Relaxed structures from a DFT study of F on O's site in a stack of monoclinic HfO2(010) between TiN(001) electrodes

They can include metastable forms and reference structures, such as a clean host or a free molecule. Learned potentials proposed many of the starting structures, and made any amorphous part.

A periodic cell (Hf56N60O112Ti60), relaxed in HSE06:
288
Lattice="10.59 0 0 3.6134 10.0883 0 0.1023 0.1834 29.9502" pbc="T T T"
Ti 3.845 5.835 0.036
Ti 10.327 6.58 0.024
Ti 8.599 9.091 0.035
N 9.357 0.247 0.102
Ti 7.309 0.672 0.086
N 5.243 1.095 0.103
Ti 3.239 1.374 0.069
Ti 9.625 2.366 0.125
Ti 5.66 3.184 0.097
Ti 12.007 4.138 0.115
N 10.006 4.482 0.051
Ti 7.981 4.9 0.072
N 5.9 5.308 0.095
N 12.361 6.162 0.063
Ti 6.228 7.417 0.084
N 10.652 8.667 0.105
N 6.521 9.487 0.061
Ti 4.413 9.812 0.113
Ti 12.634 8.25 0.224
N 3.201 1.517 2.12
Ti 1.154 1.942 2.13
N 9.679 2.379 2.143
N 5.569 3.21 2.146
Ti 3.52 3.646 2.095
N 1.459 4.038 2.143
N 7.937 4.896 2.135
Ti 5.887 5.315 2.146
N 3.832 5.723 2.129
N 10.307 6.571 2.142
Ti 8.243 6.991 2.14
N 6.207 7.396 2.143
Ti 4.171 7.802 2.128
N 8.552 9.092 2.148
N 4.445 9.922 2.146
Ti 9.36 0.297 2.174
N 7.307 0.688 2.159
Ti 5.237 1.095 2.173
Ti 7.62 2.804 2.167
Ti 10.003 4.492 2.155
Ti 12.353 6.113 2.169
N 12.67 8.248 2.158
Ti 10.574 8.663 2.214
Ti 6.532 9.491 2.172
N 9.355 0.269 4.242
N 1.135 1.947 4.222
Ti 9.668 2.359 4.222
N 3.502 3.63 4.235
Ti 12.045 4.055 4.223
N 5.873 5.311 4.246
N 4.131 7.825 4.248
Ti 12.674 8.259 4.236
Ti 4.432 9.922 4.239
Ti 7.3 0.707 4.275
N 5.245 1.109 4.269
Ti 3.191 1.536 4.255
N 7.614 2.793 4.253
Ti 5.551 3.224 4.262
N 9.98 4.474 4.257
Ti 7.92 4.89 4.274
Ti 3.828 5.721 4.278
N 12.352 6.152 4.261
Ti 10.289 6.57 4.287
N 8.241 6.993 4.262
Ti 6.182 7.4 4.264
N 10.606 8.678 4.255
Ti 8.549 9.092 4.27
N 6.492 9.51 4.263
Ti 9.354 0.269 6.34
N 3.173 1.534 6.348
Ti 1.131 1.957 6.291
N 9.653 2.373 6.329
Ti 7.599 2.807 6.324
N 12.03 4.051 6.334
N 10.287 6.576 6.344
Ti 4.132 7.829 6.337
N 12.661 8.258 6.328
Ti 10.586 8.668 6.304
N 8.538 9.099 6.347
N 4.427 9.935 6.332
N 7.292 0.698 6.35
Ti 5.225 1.089 6.388
N 5.541 3.216 6.359
Ti 3.467 3.621 6.372
Ti 9.987 4.467 6.367
N 7.916 4.9 6.36
Ti 5.863 5.323 6.378
N 3.808 5.729 6.358
Ti 12.333 6.166 6.369
Ti 8.25 7.025 6.424
N 6.175 7.414 6.36
Ti 6.474 9.522 6.367
Ti 7.351 0.689 8.382
Ti 3.102 1.58 8.377
N 1.11 1.963 8.378
Ti 9.653 2.298 8.39
N 7.584 2.813 8.391
Ti 5.526 3.27 8.403
Ti 12.025 3.984 8.373
Ti 7.851 4.864 8.38
Ti 3.853 5.696 8.394
Ti 10.319 6.638 8.362
Ti 6.12 7.367 8.417
N 4.122 7.83 8.387
Ti 12.664 8.35 8.381
N 10.587 8.69 8.406
Ti 8.581 9.124 8.375
Ti 4.347 9.976 8.385
N 9.331 0.281 8.529
N 3.44 3.606 8.55
N 9.946 4.455 8.525
N 12.364 6.179 8.523
N 5.24 1.132 8.563
N 5.859 5.309 8.607
N 8.267 7.03 8.566
N 6.449 9.523 8.561
O 9.644 2.285 10.428
O 12.679 8.339 10.432
O 7.345 0.721 10.537
O 11.961 4.225 10.518
O 10.362 6.409 10.519
O 6.314 7.397 10.55
O 4.291 10.018 10.488
O 3.189 1.452 10.559
O 5.301 3.223 10.575
O 7.924 5.129 10.621
O 3.771 5.525 10.628
O 8.392 9.233 10.625
Hf 5.437 1.123 10.717
Hf 9.854 4.196 10.74
Hf 12.463 6.422 10.686
Hf 8.446 7.193 10.756
Hf 6.147 9.515 10.776
Hf 9.275 0.243 11.063
Hf 3.147 3.42 11.169
Hf 5.875 5.162 11.279
O 4.796 1.431 12.705
O 6.928 3.942 12.741
O 4.326 4.298 12.729
O 9.646 1.265 12.829
O 9.717 4.215 12.781
O 12.292 6.179 12.805
O 9.079 7.029 12.77
O 11.643 9.096 12.847
O 6.497 9.306 12.803
O 1.987 3.244 12.896
O 6.419 6.381 12.886
O 3.724 8.675 13.024
Hf 10.908 7.383 13.745
Hf 8.124 5.4 13.845
Hf 10.771 2.753 13.852
Hf 5.588 2.979 13.885
Hf 5.213 7.812 13.861
Hf 2.84 4.958 14.164
Hf 12.976 9.856 14.239
Hf 3.985 0.137 14.303
O 4.484 6.135 14.844
O 10.972 1.04 14.925
O 5.638 1.238 14.99
O 9.842 6.078 14.957
O 4.207 3.699 15.315
O 1.559 3.775 15.319
O 6.88 3.819 15.306
O 11.404 8.66 15.337
O 6.118 8.851 15.338
O 8.692 8.894 15.348
O 9.614 3.547 15.376
O 7.236 6.315 15.498
O 12.443 6.278 15.459
O 8.287 1.057 15.636
O 2.956 1.198 15.631
O 3.494 8.712 15.595
Hf 10.191 10.128 16.337
Hf 10.861 5.073 16.378
Hf 5.632 5.168 16.35
Hf 4.842 10.136 16.456
Hf 8.245 2.809 16.749
Hf 7.466 7.913 16.806
Hf 2.947 2.856 16.851
Hf 12.708 7.852 16.877
O 1.259 1.793 17.53
O 6.562 1.752 17.511
O 10.988 6.78 17.548
O 5.702 6.863 17.472
O 4.376 4.228 17.841
O 1.723 4.238 17.947
O 7.003 4.241 17.914
O 9.638 4.223 17.874
O 6.246 9.274 17.938
O 8.886 9.259 17.881
O 11.521 9.237 17.954
O 3.576 9.294 17.996
O 3.895 1.79 18.302
O 9.168 1.786 18.297
O 3.076 6.776 18.276
O 8.339 6.805 18.27
Hf 5.627 2.843 18.948
Hf 10.871 2.857 18.982
Hf 4.775 7.878 18.996
Hf 10.055 7.87 18.983
Hf 3.011 5.087 19.439
Hf 8.283 5.071 19.407
Hf 7.488 10.153 19.42
Hf 12.758 10.165 19.427
O 5.584 1.134 20.117
O 10.849 1.144 20.102
O 4.724 6.15 20.099
O 9.991 6.158 20.123
O 6.019 8.785 20.444
O 1.574 3.724 20.465
O 6.877 3.704 20.458
O 9.507 3.704 20.542
O 11.308 8.775 20.481
O 4.23 3.721 20.56
O 3.375 8.766 20.562
O 8.674 8.773 20.557
O 2.929 1.113 20.902
O 7.331 6.162 20.859
O 12.669 6.175 20.902
O 8.216 1.114 20.965
Hf 5.657 5.094 21.58
Hf 10.935 5.11 21.564
Hf 4.784 10.205 21.57
Hf 10.094 10.178 21.603
Hf 2.935 2.813 22.029
Hf 7.357 7.868 21.971
Hf 12.67 7.907 22.003
Hf 8.267 2.822 22.091
O 1.207 1.823 22.7
O 5.63 6.837 22.7
O 6.513 1.76 22.834
O 10.982 6.797 22.75
O 9.646 4.3 23.024
O 3.486 9.364 23.045
O 1.784 4.216 23.109
O 4.357 4.238 23.109
O 6.979 4.206 23.104
O 6.169 9.288 23.062
O 8.775 9.307 23.098
O 11.447 9.262 23.118
O 8.302 6.825 23.421
O 3.784 1.796 23.603
O 9.306 1.8 23.561
O 3.005 6.923 23.559
Hf 4.738 8.068 24.131
Hf 10.908 3.012 24.208
Hf 9.975 7.872 24.164
Hf 5.497 2.861 24.264
Hf 3.025 5.184 24.539
Hf 8.182 5.13 24.596
Hf 7.384 10.037 24.608
Hf 12.626 10.086 24.648
O 5.218 1.217 25.539
O 11.891 4.815 25.481
O 4.719 6.558 25.543
O 9.381 3.772 25.637
O 6.803 3.886 25.62
O 9.621 6.332 25.599
O 8.585 8.695 25.606
O 11.16 8.866 25.573
O 5.878 9.045 25.608
O 0.923 1.878 25.697
O 3.318 8.86 25.672
O 7.998 1.312 25.812
O 4.158 3.969 25.754
Hf 10.01 10.122 26.648
Hf 6.004 5.42 26.901
Hf 10.521 4.869 27.031
Hf 7.894 2.859 27.236
Hf 8.461 7.255 27.238
Hf 4.584 8.159 27.18
Hf 1.123 1.839 27.687
Hf 3.683 3.771 27.814
O 8.082 5.058 27.761
O 6.409 7.346 27.774
O 3.144 1.842 27.885
O 9.841 2.817 27.928
O 5.798 3.541 27.937
O 1.602 4.047 27.93
O 4.106 5.935 27.889
O 10.333 6.636 27.969
O 8.877 9.145 28.01
O 4.47 9.985 27.973
O 7.274 1.099 28.095
N 4.223 8.007 29.828
N 1.229 2.073 29.943
N 7.75 2.986 29.947
N 3.635 3.81 29.934
N 8.364 7.16 29.923
